Relaxed crystal structures

TlAgS2 (I-42d), relaxed in r2SCANh:
{"group": "I-42d", "cell": {"a": 5.928, "c": 11.652}, "sites": [["Ag", "4a", 0, 0, 0], ["Tl", "4b", 0, 0, 0.5], ["S", "8d", 0.2506, 0.25, 0.125]]}

AgFeSe2 (I-42d), relaxed in r2SCAN:
{"group": "I-42d", "cell": {"a": 5.924, "c": 10.952}, "sites": [["Ag", "4a", 0, 0, 0], ["Fe", "4b", 0, 0, 0.5], ["Se", "8d", 0.2891, 0.25, 0.125]]}

Hg2PI (I-42d), relaxed in PBEsol:
{"group": "I-42d", "cell": {"a": 6.309, "c": 12.707}, "sites": [["I", "4a", 0, 0, 0], ["P", "4b", 0, 0, 0.5], ["Hg", "8d", 0.3529, 0.25, 0.125]]}

Cd2PI (P41212), relaxed in r2SCAN:
{"group": "P4_12_12", "cell": {"a": 7.762, "c": 8.962}, "sites": [["I", "4a", 0.8053, 0.8053, 0], ["P", "4a", 0.1815, 0.1815, 0], ["Cd", "8b", 0.37, 0.2783, 0.7954]]}

Cd2PI (P212121), relaxed in r2SCAN:
{"group": "P2_12_12_1", "cell": {"a": 7.844, "b": 7.6, "c": 8.973}, "sites": [["I", "4a", 0.083, 0.7768, 0.122], ["P", "4a", 0.4086, 0.2054, 0.1222], ["Cd", "4a", 0.5948, 0.2867, 0.9108], ["Cd", "4a", 0.5191, 0.3979, 0.3194]]}
